Relaxed structures from a DFT study of Ti at the Σ7 (321)[-111] symmetric tilt grain boundary in fcc Ir

They can include metastable forms and reference structures, such as a clean host or a free molecule. Learned potentials proposed many of the starting structures, and made any amorphous part.

A slab (Ir143Ti), relaxed in r2SCAN with the first 24 atoms held:
144
Lattice="8.8796 -4.1531 0 2.2199 8.3061 0 0 0 37.08" pbc="T T F"
Ir 4.966 -2.221 16.586
Ir 2.746 1.932 16.586
Ir 9.406 1.932 16.586
Ir 4.966 0.387 17.135
Ir 2.747 4.539 17.135
Ir 9.406 4.539 17.135
Ir 7.329 -0.869 17.655
Ir 5.109 3.284 17.655
Ir 2.889 7.437 17.655
Ir 0.492 1.646 18.005
Ir 7.152 1.646 18.005
Ir 4.932 5.799 18.005
Ir 6.042 -2.507 19.076
Ir 3.822 1.646 19.076
Ir 1.602 5.799 19.076
Ir 3.999 -0.869 19.426
Ir 1.779 3.284 19.426
Ir 8.438 3.284 19.426
Ir 1.636 0.387 19.946
Ir 8.297 0.386 19.946
Ir 6.076 4.539 19.946
Ir 8.296 -2.221 20.495
Ir 6.076 1.932 20.495
Ir 3.856 6.085 20.495
Ir 9.527 -1.605 6.496
Ir 7.308 2.548 6.496
Ir 5.088 6.701 6.496
Ir 2.791 1.036 6.933
Ir 9.45 1.036 6.933
Ir 7.23 5.189 6.933
Ir 4.991 -0.463 7.404
Ir 2.771 3.691 7.404
Ir 9.431 3.691 7.405
Ir 7.231 -1.943 7.844
Ir 5.011 2.21 7.844
Ir 2.791 6.363 7.844
Ir 0.529 0.702 8.302
Ir 7.188 0.702 8.302
Ir 4.968 4.855 8.301
Ir 2.759 -0.736 8.905
Ir 9.419 -0.736 8.905
Ir 7.199 3.417 8.905
Ir 5.005 -2.207 9.434
Ir 2.785 1.947 9.433
Ir 9.444 1.946 9.434
Ir 5.011 0.461 9.933
Ir 2.791 4.614 9.933
Ir 9.45 4.614 9.933
Ir 7.228 -1.016 10.425
Ir 5.008 3.137 10.425
Ir 2.788 7.29 10.425
Ir 0.548 1.647 10.956
Ir 7.207 1.647 10.956
Ir 4.987 5.8 10.956
Ir 2.768 0.162 11.446
Ir 9.428 0.162 11.446
Ir 7.208 4.316 11.446
Ir 4.997 -1.328 11.952
Ir 2.777 2.825 11.952
Ir 9.437 2.825 11.952
Ir 7.206 -2.828 12.494
Ir 4.986 1.325 12.493
Ir 2.766 5.478 12.494
Ir 0.561 -0.158 12.984
Ir 7.221 -0.158 12.985
Ir 5.001 3.995 12.984
Ir 9.441 -1.636 13.5
Ir 7.221 2.517 13.499
Ir 5.001 6.67 13.5
Ir 2.778 1.043 14.031
Ir 9.438 1.043 14.031
Ir 7.218 5.196 14.031
Ir 4.999 -0.442 14.543
Ir 2.779 3.711 14.543
Ir 9.439 3.711 14.543
Ir 7.205 -1.934 15.062
Ir 4.986 2.219 15.062
Ir 2.766 6.373 15.062
Ir 0.548 0.732 15.559
Ir 7.208 0.732 15.56
Ir 4.988 4.885 15.56
Ir 2.777 -0.742 16.059
Ir 9.437 -0.742 16.06
Ir 7.217 3.411 16.059
Ir 6.106 -0.742 21.02
Ir 3.888 3.413 21.017
Ir 10.546 3.413 21.018
Ir 3.876 0.732 21.52
Ir 1.657 4.889 21.521
Ir 8.314 4.885 21.519
Ir 1.66 2.225 22.026
Ir 8.316 2.222 22.022
Ir 6.095 6.373 22.02
Ir 1.669 -0.44 22.539
Ir 8.329 -0.441 22.535
Ir 6.108 3.712 22.532
Ir 8.329 -3.103 23.036
Ir 6.109 1.041 23.042
Ir 3.885 5.199 23.052
Ir 6.112 -1.638 23.586
Ir 3.898 2.519 23.581
Ir 10.547 2.517 23.583
Ir 3.891 -0.16 24.1
Ir 1.669 3.982 24.086
Ir 8.33 3.992 24.1
Ir 1.657 1.324 24.595
Ir 8.319 1.329 24.587
Ir 6.096 5.475 24.59
Ir 8.329 -1.325 25.138
Ir 6.092 2.822 25.113
Ir 3.877 6.98 25.135
Ir 6.103 0.164 25.632
Ir 3.876 4.322 25.637
Ir 10.539 4.316 25.631
Ir 6.106 -2.519 26.129
Ir 3.888 1.658 26.115
Ir 1.658 5.811 26.134
Ir 3.893 -1.021 26.655
Ir 1.673 3.135 26.657
Ir 8.35 3.138 26.677
Ir 1.665 0.454 27.15
Ir 8.344 0.502 27.143
Ir 6.142 4.603 27.143
Ir 6.11 1.946 27.643
Ir 3.866 6.107 27.65
Ir 8.337 -2.224 27.662
Ir 6.091 -0.737 28.172
Ir 3.87 3.414 28.172
Ti 10.564 3.437 28.236
Ir 3.855 0.702 28.755
Ir 1.642 4.867 28.763
Ir 8.302 4.863 28.767
Ir 1.67 2.18 29.245
Ir 8.329 2.212 29.241
Ir 6.106 6.367 29.225
Ir 1.651 -0.462 29.693
Ir 8.317 -0.452 29.66
Ir 6.101 3.693 29.667
Ir 6.088 1.025 30.149
Ir 3.891 5.205 30.131
Ir 8.342 -3.11 30.152
Ir 6.169 -1.59 30.579
Ir 3.969 2.541 30.575
Ir 10.605 2.552 30.558

A slab (Ir143Ti), relaxed in r2SCAN with the first 24 atoms held:
144
Lattice="8.8796 -4.1531 0 2.2199 8.3061 0 0 0 37.08" pbc="T T F"
Ir 4.966 -2.221 16.586
Ir 2.746 1.932 16.586
Ir 9.406 1.932 16.586
Ir 4.966 0.387 17.135
Ir 2.747 4.539 17.135
Ir 9.406 4.539 17.135
Ir 7.329 -0.869 17.655
Ir 5.109 3.284 17.655
Ir 2.889 7.437 17.655
Ir 0.492 1.646 18.005
Ir 7.152 1.646 18.005
Ir 4.932 5.799 18.005
Ir 6.042 -2.507 19.076
Ir 3.822 1.646 19.076
Ir 1.602 5.799 19.076
Ir 3.999 -0.869 19.426
Ir 1.779 3.284 19.426
Ir 8.438 3.284 19.426
Ir 1.636 0.387 19.946
Ir 8.297 0.386 19.946
Ir 6.076 4.539 19.946
Ir 8.296 -2.221 20.495
Ir 6.076 1.932 20.495
Ir 3.856 6.085 20.495
Ir 9.522 -1.605 6.495
Ir 7.301 2.548 6.495
Ir 5.082 6.701 6.495
Ir 2.784 1.036 6.932
Ir 9.444 1.036 6.932
Ir 7.224 5.189 6.932
Ir 4.985 -0.463 7.403
Ir 2.765 3.69 7.403
Ir 9.424 3.69 7.403
Ir 7.224 -1.944 7.843
Ir 5.005 2.209 7.843
Ir 2.785 6.363 7.843
Ir 0.522 0.702 8.3
Ir 7.182 0.702 8.3
Ir 4.962 4.855 8.3
Ir 2.753 -0.736 8.904
Ir 9.413 -0.736 8.904
Ir 7.193 3.417 8.904
Ir 4.999 -2.207 9.432
Ir 2.779 1.946 9.432
Ir 9.439 1.946 9.432
Ir 5.005 0.461 9.932
Ir 2.785 4.614 9.932
Ir 9.445 4.614 9.932
Ir 7.222 -1.016 10.424
Ir 5.002 3.137 10.424
Ir 2.783 7.29 10.424
Ir 0.542 1.647 10.955
Ir 7.202 1.647 10.955
Ir 4.982 5.8 10.955
Ir 2.763 0.162 11.445
Ir 9.423 0.162 11.445
Ir 7.203 4.315 11.445
Ir 4.993 -1.328 11.951
Ir 2.773 2.825 11.951
Ir 9.433 2.825 11.951
Ir 7.202 -2.829 12.493
Ir 4.982 1.324 12.492
Ir 2.762 5.477 12.493
Ir 0.557 -0.159 12.983
Ir 7.217 -0.159 12.984
Ir 4.997 3.994 12.983
Ir 9.437 -1.636 13.498
Ir 7.217 2.517 13.499
Ir 4.997 6.67 13.499
Ir 2.775 1.043 14.031
Ir 9.435 1.043 14.031
Ir 7.215 5.196 14.031
Ir 4.996 -0.442 14.542
Ir 2.777 3.711 14.542
Ir 9.437 3.711 14.542
Ir 7.203 -1.934 15.06
Ir 4.984 2.219 15.06
Ir 2.764 6.372 15.061
Ir 0.546 0.732 15.559
Ir 7.206 0.732 15.559
Ir 4.985 4.885 15.559
Ir 2.776 -0.742 16.059
Ir 9.436 -0.743 16.058
Ir 7.216 3.411 16.059
Ir 6.104 -0.744 21.023
Ir 3.887 3.409 21.021
Ir 10.545 3.415 21.017
Ir 3.877 0.73 21.522
Ir 1.665 4.89 21.526
Ir 8.319 4.887 21.525
Ir 1.652 2.219 22.023
Ir 8.313 2.221 22.016
Ir 6.093 6.372 22.016
Ir 1.665 -0.44 22.54
Ir 8.334 -0.431 22.514
Ir 6.11 3.708 22.534
Ir 3.888 5.194 23.048
Ir 8.323 -3.108 23.053
Ir 6.107 1.038 23.053
Ir 6.105 -1.642 23.59
Ir 3.887 2.513 23.588
Ir 10.546 2.503 23.571
Ir 3.891 -0.162 24.103
Ir 1.667 3.988 24.105
Ir 8.33 3.996 24.095
Ir 1.645 1.322 24.593
Ir 8.317 1.323 24.591
Ir 6.074 5.469 24.576
Ir 8.326 -1.331 25.136
Ir 6.109 2.825 25.131
Ir 3.882 6.98 25.132
Ir 6.106 0.154 25.638
Ir 3.891 4.325 25.629
Ir 10.537 4.322 25.635
Ir 6.114 -2.508 26.143
Ir 3.872 1.641 26.129
Ir 1.655 5.797 26.13
Ir 8.341 3.165 26.649
Ir 3.914 -1.028 26.656
Ir 1.654 3.123 26.663
Ir 1.662 0.465 27.144
Ir 6.116 4.616 27.15
Ir 8.342 0.458 27.151
Ir 6.113 1.941 27.649
Ir 3.891 6.097 27.645
Ti 8.323 -2.207 27.697
Ir 6.106 -0.749 28.181
Ir 3.862 3.407 28.168
Ir 10.52 3.435 28.172
Ir 3.827 0.711 28.787
Ir 1.632 4.82 28.789
Ir 8.287 4.865 28.78
Ir 1.669 2.204 29.242
Ir 8.334 2.214 29.221
Ir 6.107 6.369 29.228
Ir 1.637 -0.454 29.67
Ir 8.329 -0.486 29.675
Ir 6.099 3.682 29.679
Ir 8.332 -3.103 30.118
Ir 6.109 1.034 30.145
Ir 3.896 5.181 30.144
Ir 6.19 -1.591 30.586
Ir 10.629 2.508 30.568
Ir 4.015 2.553 30.586

A slab (Ir143Ti), relaxed in r2SCAN with the first 24 atoms held:
144
Lattice="8.8796 -4.1531 0 2.2199 8.3061 0 0 0 37.08" pbc="T T F"
Ir 4.966 -2.221 16.586
Ir 2.746 1.932 16.586
Ir 9.406 1.932 16.586
Ir 4.966 0.387 17.135
Ir 2.747 4.539 17.135
Ir 9.406 4.539 17.135
Ir 7.329 -0.869 17.655
Ir 5.109 3.284 17.655
Ir 2.889 7.437 17.655
Ir 0.492 1.646 18.005
Ir 7.152 1.646 18.005
Ir 4.932 5.799 18.005
Ir 6.042 -2.507 19.076
Ir 3.822 1.646 19.076
Ir 1.602 5.799 19.076
Ir 3.999 -0.869 19.426
Ir 1.779 3.284 19.426
Ir 8.438 3.284 19.426
Ir 1.636 0.387 19.946
Ir 8.297 0.386 19.946
Ir 6.076 4.539 19.946
Ir 8.296 -2.221 20.495
Ir 6.076 1.932 20.495
Ir 3.856 6.085 20.495
Ir 9.525 -1.605 6.496
Ir 7.305 2.548 6.496
Ir 5.085 6.701 6.496
Ir 2.788 1.036 6.933
Ir 9.448 1.036 6.933
Ir 7.228 5.189 6.933
Ir 4.989 -0.463 7.404
Ir 2.769 3.69 7.404
Ir 9.429 3.69 7.404
Ir 7.228 -1.944 7.844
Ir 5.009 2.209 7.844
Ir 2.789 6.363 7.844
Ir 0.526 0.702 8.301
Ir 7.186 0.702 8.302
Ir 4.966 4.855 8.301
Ir 2.757 -0.736 8.905
Ir 9.417 -0.736 8.905
Ir 7.197 3.417 8.905
Ir 5.003 -2.207 9.433
Ir 2.783 1.946 9.433
Ir 9.442 1.946 9.433
Ir 5.009 0.461 9.933
Ir 2.789 4.614 9.933
Ir 9.448 4.614 9.933
Ir 7.226 -1.017 10.425
Ir 5.006 3.137 10.425
Ir 2.786 7.29 10.425
Ir 0.546 1.647 10.956
Ir 7.205 1.647 10.956
Ir 4.985 5.8 10.956
Ir 2.766 0.162 11.446
Ir 9.426 0.162 11.446
Ir 7.206 4.315 11.446
Ir 4.996 -1.328 11.952
Ir 2.776 2.825 11.952
Ir 9.435 2.825 11.952
Ir 7.204 -2.829 12.494
Ir 4.984 1.324 12.493
Ir 2.764 5.478 12.493
Ir 0.559 -0.159 12.984
Ir 7.219 -0.158 12.984
Ir 4.999 3.994 12.984
Ir 9.439 -1.636 13.5
Ir 7.219 2.517 13.499
Ir 5 6.67 13.499
Ir 2.777 1.043 14.031
Ir 9.436 1.043 14.031
Ir 7.216 5.196 14.031
Ir 4.998 -0.442 14.543
Ir 2.778 3.711 14.543
Ir 9.438 3.711 14.543
Ir 7.205 -1.934 15.062
Ir 4.985 2.219 15.061
Ir 2.765 6.372 15.062
Ir 0.547 0.732 15.56
Ir 7.207 0.732 15.559
Ir 4.987 4.885 15.559
Ir 2.777 -0.742 16.059
Ir 9.436 -0.742 16.06
Ir 7.217 3.411 16.059
Ir 6.105 -0.741 21.023
Ir 3.886 3.413 21.018
Ir 10.547 3.411 21.021
Ir 3.877 0.733 21.521
Ir 1.657 4.888 21.52
Ir 8.312 4.886 21.518
Ir 1.656 2.222 22.02
Ir 8.313 2.22 22.018
Ir 6.092 6.373 22.019
Ir 1.67 -0.435 22.543
Ir 8.327 -0.44 22.538
Ir 6.107 3.714 22.535
Ir 8.322 -3.108 23.046
Ir 6.107 1.045 23.048
Ir 3.885 5.198 23.05
Ir 6.107 -1.636 23.581
Ir 3.892 2.521 23.575
Ir 10.547 2.517 23.582
Ir 3.891 -0.16 24.097
Ir 1.671 4.001 24.095
Ir 8.324 3.995 24.095
Ir 1.663 1.329 24.592
Ir 8.319 1.328 24.59
Ir 6.093 5.478 24.589
Ir 8.326 -1.324 25.13
Ir 6.105 2.831 25.122
Ir 3.885 6.981 25.132
Ir 6.1 0.158 25.627
Ir 3.872 4.318 25.64
Ir 10.537 4.329 25.591
Ir 6.1 -2.515 26.134
Ir 3.876 1.646 26.116
Ir 1.655 5.808 26.128
Ir 1.672 3.116 26.64
Ir 3.894 -1.02 26.661
Ir 8.337 3.136 26.664
Ir 8.349 0.47 27.142
Ir 1.669 0.459 27.151
Ir 6.121 4.613 27.16
Ir 8.34 -2.214 27.646
Ir 6.078 1.939 27.615
Ir 3.876 6.104 27.658
Ir 6.104 -0.725 28.167
Ir 3.855 3.414 28.17
Ir 10.536 3.4 28.244
Ir 3.881 0.723 28.762
Ir 8.316 4.847 28.788
Ir 1.662 4.889 28.823
Ir 1.681 2.198 29.248
Ir 8.333 2.203 29.25
Ir 6.122 6.378 29.258
Ir 1.655 -0.51 29.689
Ir 8.335 -0.408 29.673
Ir 6.134 3.667 29.676
Ir 8.341 -3.078 30.148
Ir 6.116 1.035 30.145
Ir 3.944 5.174 30.127
Ir 6.22 -1.596 30.578
Ir 3.977 2.562 30.586
Ti 10.581 2.568 30.6

A slab (Ir143Ti), relaxed in r2SCAN with the first 24 atoms held:
144
Lattice="8.8796 -4.1531 0 2.2199 8.3061 0 0 0 37.08" pbc="T T F"
Ir 4.966 -2.221 16.586
Ir 2.746 1.932 16.586
Ir 9.406 1.932 16.586
Ir 4.966 0.387 17.135
Ir 2.747 4.539 17.135
Ir 9.406 4.539 17.135
Ir 7.329 -0.869 17.655
Ir 5.109 3.284 17.655
Ir 2.889 7.437 17.655
Ir 0.492 1.646 18.005
Ir 7.152 1.646 18.005
Ir 4.932 5.799 18.005
Ir 6.042 -2.507 19.076
Ir 3.822 1.646 19.076
Ir 1.602 5.799 19.076
Ir 3.999 -0.869 19.426
Ir 1.779 3.284 19.426
Ir 8.438 3.284 19.426
Ir 1.636 0.387 19.946
Ir 8.297 0.386 19.946
Ir 6.076 4.539 19.946
Ir 8.296 -2.221 20.495
Ir 6.076 1.932 20.495
Ir 3.856 6.085 20.495
Ir 9.526 -1.605 6.496
Ir 7.306 2.548 6.496
Ir 5.086 6.701 6.496
Ir 2.789 1.036 6.933
Ir 9.449 1.036 6.933
Ir 7.229 5.189 6.933
Ir 4.99 -0.463 7.405
Ir 2.77 3.69 7.405
Ir 9.43 3.69 7.405
Ir 7.229 -1.943 7.844
Ir 5.01 2.21 7.844
Ir 2.79 6.363 7.844
Ir 0.527 0.702 8.302
Ir 7.187 0.702 8.302
Ir 4.967 4.855 8.302
Ir 2.758 -0.736 8.905
Ir 9.417 -0.736 8.906
Ir 7.197 3.417 8.906
Ir 5.003 -2.207 9.434
Ir 2.784 1.946 9.434
Ir 9.443 1.946 9.434
Ir 5.01 0.461 9.933
Ir 2.79 4.614 9.933
Ir 9.449 4.614 9.933
Ir 7.226 -1.016 10.425
Ir 5.007 3.137 10.425
Ir 2.787 7.29 10.425
Ir 0.546 1.647 10.956
Ir 7.206 1.647 10.956
Ir 4.986 5.8 10.956
Ir 2.767 0.162 11.446
Ir 9.426 0.162 11.446
Ir 7.206 4.316 11.446
Ir 4.996 -1.328 11.952
Ir 2.776 2.825 11.952
Ir 9.436 2.825 11.952
Ir 7.205 -2.828 12.494
Ir 4.985 1.325 12.494
Ir 2.765 5.478 12.494
Ir 0.56 -0.158 12.984
Ir 7.22 -0.158 12.984
Ir 5 3.995 12.984
Ir 9.44 -1.636 13.5
Ir 7.22 2.517 13.5
Ir 5 6.67 13.499
Ir 2.777 1.043 14.031
Ir 9.437 1.043 14.032
Ir 7.217 5.196 14.031
Ir 4.999 -0.442 14.543
Ir 2.779 3.711 14.543
Ir 9.438 3.711 14.542
Ir 7.205 -1.934 15.062
Ir 4.985 2.219 15.062
Ir 2.765 6.373 15.062
Ir 0.547 0.732 15.56
Ir 7.207 0.732 15.56
Ir 4.987 4.885 15.559
Ir 2.777 -0.742 16.059
Ir 9.437 -0.742 16.06
Ir 7.217 3.411 16.059
Ir 6.106 -0.742 21.019
Ir 3.887 3.413 21.026
Ir 10.546 3.412 21.022
Ir 3.874 0.734 21.521
Ir 1.655 4.885 21.519
Ir 8.317 4.885 21.521
Ir 1.652 2.217 22.02
Ir 8.312 2.217 22.015
Ir 6.094 6.373 22.015
Ir 1.667 -0.438 22.538
Ir 8.324 -0.444 22.539
Ir 6.108 3.71 22.537
Ir 6.104 1.04 23.048
Ir 8.329 -3.109 23.054
Ir 3.888 5.197 23.053
Ir 6.109 -1.638 23.576
Ir 3.888 2.515 23.591
Ir 10.548 2.518 23.579
Ir 3.884 -0.158 24.099
Ir 1.67 4.001 24.075
Ir 8.33 3.988 24.093
Ir 1.656 1.325 24.599
Ir 8.317 1.319 24.59
Ir 6.098 5.474 24.585
Ir 8.33 -1.329 25.134
Ir 6.103 2.82 25.13
Ir 3.885 6.955 25.111
Ir 6.095 0.157 25.635
Ir 3.872 4.305 25.638
Ir 10.542 4.314 25.634
Ir 6.084 -2.512 26.111
Ir 3.873 1.645 26.141
Ir 1.661 5.795 26.129
Ir 3.888 -1.01 26.656
Ir 1.68 3.118 26.691
Ir 8.344 3.134 26.654
Ir 6.126 4.626 27.139
Ir 8.347 0.446 27.155
Ir 1.677 0.477 27.175
Ir 3.886 6.094 27.634
Ir 8.34 -2.206 27.663
Ir 6.121 1.941 27.651
Ir 6.083 -0.756 28.165
Ir 3.87 3.408 28.181
Ir 10.54 3.459 28.18
Ir 3.846 0.712 28.78
Ir 1.629 4.82 28.784
Ir 8.283 4.859 28.759
Ir 8.347 2.208 29.226
Ir 6.101 6.371 29.226
Ti 1.669 2.223 29.322
Ir 1.643 -0.478 29.67
Ir 8.296 -0.434 29.674
Ir 6.122 3.704 29.659
Ir 8.315 -3.132 30.174
Ir 6.105 1.04 30.152
Ir 3.875 5.152 30.159
Ir 6.185 -1.594 30.578
Ir 10.645 2.523 30.585
Ir 4.008 2.573 30.609
